Relaxed structures from a DFT study of the aqueous equilibrium [Sn(OH)4(H2O)2] + C2H2O4 ⇌ [Sn(C2O4)(OH)2(H2O)2] + 2 H2O; ligand, in any protonation state: oxalate

They can include metastable forms and fragments. Learned potentials proposed many of the starting structures.

A dissolved species (2 C, 6 H, 8 O and 1 Sn atoms, singlet), relaxed in B3LYP-D4 in a continuum of water:
17
pbc="F F F"
Sn -0.315 -0.016 -0.591
O 2.485 -0.169 2.428
C 1.51 -0.089 1.698
O 1.534 -0.231 0.407
C 0.092 0.201 2.297
O -0.864 0.264 1.422
O -0.051 0.349 3.5
O -0.507 -2.197 -0.257
O 0.508 -0.149 -2.4
O -2.241 0.085 -1.075
O 0.034 2.174 -0.569
H 0.328 -2.698 -0.211
H -1.078 -2.665 -0.893
H 1.476 -0.214 -2.348
H -2.356 0.049 -2.039
H -0.506 2.684 0.062
H -0.048 2.622 -1.431

A dissolved species (2 C, 8 H, 9 O and 1 Sn atoms, singlet), relaxed in B3LYP-D4 in a continuum of water:
20
pbc="F F F"
Sn -0.896 -0.764 -0.294
O 3.57 1.289 -0.482
C 2.812 1.772 0.326
O 3.138 2.797 1.095
C 1.365 1.253 0.561
O 1.017 0.283 -0.177
O 0.7 1.833 1.434
O -0.024 -1.977 1.045
O -2.682 -1.681 -0.495
O 0.18 -1.931 -1.873
O -1.596 0.569 1.33
O -1.273 0.598 -1.717
H -0.64 -2.675 1.324
H -2.785 -2.409 0.138
H 0.323 -2.874 -1.675
H -0.214 -1.892 -2.763
H -2.363 1.119 1.091
H -0.838 1.195 1.53
H 2.376 3.021 1.67
H -2.171 0.473 -2.065

A dissolved species (2 C, 6 H, 8 O and 1 Sn atoms, singlet), relaxed in B3LYP-D4 in a continuum of water:
17
pbc="F F F"
Sn -0.169 -0.572 0.106
O -0.778 1.123 -0.983
C -0.034 2.181 -0.87
O -0.237 3.242 -1.437
C 1.198 2.014 0.082
O 1.306 0.839 0.625
O 1.967 2.943 0.268
O 0.868 -1.925 1.14
O -1.83 -1.482 -0.517
O -1.258 0.259 1.846
O 1.036 -1.018 -1.7
H 0.411 -2.782 1.156
H -1.888 -0.346 2.279
H 1.327 -1.943 -1.793
H -1.865 -2.4 -0.2
H 0.644 -0.762 -2.554
H -0.699 0.63 2.553

A dissolved species (2 C, 6 H, 8 O and 1 Sn atoms, singlet), relaxed in B3LYP-D4 in a continuum of water:
17
pbc="F F F"
Sn -0.481 0.325 0.134
O 0.295 -1.612 0.406
C 1.46 -1.845 -0.119
O 2.055 -2.909 -0.054
C 2.089 -0.63 -0.878
O 1.357 0.443 -0.884
O 3.184 -0.731 -1.408
O -1.992 -0.189 1.329
O -0.89 2.166 -0.513
O 0.709 0.976 1.884
O -1.353 -0.515 -1.721
H -2.631 0.538 1.411
H -1.717 2.495 -0.122
H 0.201 1.379 2.612
H 1.446 1.585 1.69
H -1.618 -1.452 -1.687
H -2.114 -0.024 -2.081

A dissolved species (2 C, 8 H, 9 O and 1 Sn atoms, singlet), relaxed in B3LYP-D4 in a continuum of water:
20
pbc="F F F"
Sn 0.086 0.123 -0.03
O -2.968 -0.868 2.655
C -1.979 -0.778 1.935
O -1.726 0.206 1.14
C -0.901 -1.909 1.93
O 0.088 -1.701 1.129
O -1.034 -2.894 2.649
O -0.888 2.185 -0.347
O 1.298 0.977 1.292
O -0.944 -0.563 -1.588
O 1.314 1.374 -1.621
O 1.899 -1.16 -0.672
H -1.856 2.185 -0.255
H -0.685 2.598 -1.203
H 1.229 1.944 1.241
H -0.349 -0.934 -2.26
H 1.24 1.048 -2.534
H 2.268 1.428 -1.436
H 2.115 -1.169 -1.62
H 1.794 -2.09 -0.406

A dissolved species (2 C, 6 H, 8 O and 1 Sn atoms, singlet), relaxed in B3LYP-D4 in a continuum of water:
17
pbc="F F F"
Sn 0.103 0.096 -0.129
O -2.989 -0.833 2.41
C -1.991 -0.753 1.71
O -1.692 0.263 0.959
C -0.959 -1.934 1.672
O 0.061 -1.748 0.889
O -1.146 -2.934 2.348
O -0.212 2.119 -0.99
O 1.186 0.991 1.28
O -0.786 -0.634 -1.75
O 2.028 -0.449 -1.098
H -0.337 2.182 -1.955
H 0.437 2.802 -0.741
H 1.875 1.562 0.902
H -0.409 -0.273 -2.569
H 2.81 0.088 -0.872
H 2.019 -0.546 -2.067

A dissolved species with 12 outer waters (2 C, 30 H, 20 O and 1 Sn atoms, singlet), relaxed in B3LYP-D4 in a continuum of water:
53
pbc="F F F"
Sn -0.193 0.095 -0.01
O 1.156 -1.417 0.593
C 2.347 -1.371 0.103
O 3.198 -2.24 0.262
C 2.662 -0.095 -0.742
O 1.657 0.707 -0.893
O 3.784 0.085 -1.197
O -1.583 -0.855 1.123
O -1.258 1.602 -0.783
O 0.496 1.213 1.701
O -0.457 -1.047 -1.769
H -2.455 -0.802 0.699
H -1.55 2.232 -0.082
H -0.233 1.246 2.388
H 0.695 2.185 1.471
H -0.903 -1.957 -1.721
H -0.639 -0.585 -2.653
O -1.465 -3.429 -1.555
H -1.403 -3.587 -0.578
H -2.41 -3.484 -1.765
O 1.531 -4.535 0.955
H 0.643 -4.131 1.078
H 2.134 -3.779 0.811
O -0.77 0.191 -4.038
H -1.647 0.073 -4.435
H -0.713 1.154 -3.811
O -1.097 -3.535 1.147
H -1.278 -2.565 1.254
H -1.732 -3.994 1.716
O 1.321 -5.781 -1.501
H 1.419 -5.351 -0.616
H 1.994 -6.477 -1.51
O 1.716 3.408 -1.508
H 1.781 2.452 -1.292
H 0.977 3.423 -2.154
O -1.995 3.292 1.314
H -2.049 2.635 2.045
H -2.838 3.77 1.317
O -1.739 1.18 3.11
H -1.841 1.02 4.08
H -1.951 0.342 2.648
O 0.768 3.731 1.091
H -0.204 3.853 1.083
H 1.05 3.742 0.145
O -0.545 2.748 -3.059
H -1.221 3.379 -3.347
H -0.868 2.381 -2.186
O 4.277 2.558 -2.561
H 4.142 1.692 -2.124
H 3.462 3.048 -2.333
O -1.992 0.853 5.813
H -2.847 0.483 6.086
H -1.334 0.248 6.189

A dissolved species with 12 outer waters (2 C, 32 H, 21 O and 1 Sn atoms, singlet), relaxed in B3LYP-D4 in a continuum of water:
56
pbc="F F F"
Sn -0.2 0.539 -0.189
O -2.466 -0.313 3.299
C -1.719 -0.269 2.328
O -1.644 0.698 1.48
C -0.739 -1.436 2.025
O -0.057 -1.294 0.955
O -0.645 -2.401 2.791
O -1.427 2.386 -0.496
O 1.172 1.563 0.851
O -1.448 -0.509 -1.383
O 0.473 1.597 -2.137
O 1.63 -0.537 -0.917
H -2.429 2.264 -0.411
H -1.258 2.733 -1.388
H 0.781 2.283 1.412
H -1.667 -0.002 -2.182
H 0.707 0.935 -2.833
H 1.302 2.117 -1.943
H 1.689 -0.551 -1.906
H 1.726 -1.494 -0.647
O -2.409 3.129 2.569
H -2.937 3.643 1.94
H -2.275 2.258 2.131
O -0.188 -2.743 -2.447
H -0.687 -2.008 -2.019
H 0.464 -3.008 -1.771
O 3.107 -1.02 -5.534
H 4.016 -1.006 -5.194
H 3.095 -0.332 -6.22
O 2.189 -2.889 2.315
H 2.393 -1.923 2.343
H 1.246 -2.929 2.569
O 1.224 -0.584 -3.584
H 1.901 -0.748 -4.282
H 0.741 -1.427 -3.428
O -3.93 -0.726 -0.246
H -4.513 -1.178 -0.874
H -3.032 -0.749 -0.661
O 0.29 3.619 2.415
H -0.695 3.555 2.479
H 0.459 4.451 1.948
O -1.962 -2.987 5.183
H -1.537 -2.729 4.335
H -1.536 -3.823 5.423
O 1.936 -3.144 -0.389
H 2.772 -3.476 -0.751
H 2.053 -3.143 0.599
O 2.678 -0.138 2.42
H 2.145 0.466 1.846
H 3.6 0.11 2.255
O 2.566 2.896 -1.078
H 3.43 2.491 -1.249
H 2.224 2.45 -0.263
O -4.003 2.001 -0.236
H -4.516 2.321 -0.994
H -4.091 1.013 -0.256
